Relaxed crystal structures

CdGaAlS4 (I-4), relaxed in HSE06:
{"group": "I-4", "cell": {"a": 5.622, "c": 10.18}, "sites": [["Cd", "2a", 0, 0, 0], ["Ga", "2b", 0, 0, 0.5], ["Al", "2d", 0, 0.5, 0.75], ["S", "8g", 0.2223, 0.2381, 0.6352]]}

GaAlI4 (I41/a), relaxed in HSE06:
{"group": "I4_1/a", "origin": 2, "cell": {"a": 6.916, "c": 26.617}, "sites": [["Al", "4a", 0, 0.25, 0.125], ["Ga", "4b", 0, 0.25, 0.625], ["I", "16f", 0.197, 0.0341, 0.1835]]}

GaAlI4 (P21/c), relaxed in HSE06:
{"group": "P2_1/c", "cell": {"a": 8.345, "b": 8.936, "c": 14.953, "beta": 90.73}, "sites": [["Ga", "4e", 0.2453, 0.0708, 0.1536], ["Al", "4e", 0.2484, 0.1996, 0.8939], ["I", "4e", -0.0031, 0.7398, 0.2032], ["I", "4e", 0.2461, 0.5736, 0.4409], ["I", "4e", 0.25, 0.1381, 0.5338], ["I", "4e", 0.492, 0.2579, 0.7987]]}

Ga3AlN4 (P3m1), relaxed in HSE06:
{"group": "P3m1", "cell": {"a": 3.164, "c": 10.263}, "sites": [["Al", "1b", "1/3", "2/3", 0], ["N", "1b", "1/3", "2/3", 0.1842], ["Ga", "1c", "2/3", "1/3", 0.2474], ["N", "1c", "2/3", "1/3", 0.4378], ["Ga", "1b", "1/3", "2/3", 0.5002], ["N", "1b", "1/3", "2/3", 0.6907], ["Ga", "1c", "2/3", "1/3", 0.7534], ["N", "1c", "2/3", "1/3", 0.9444]]}
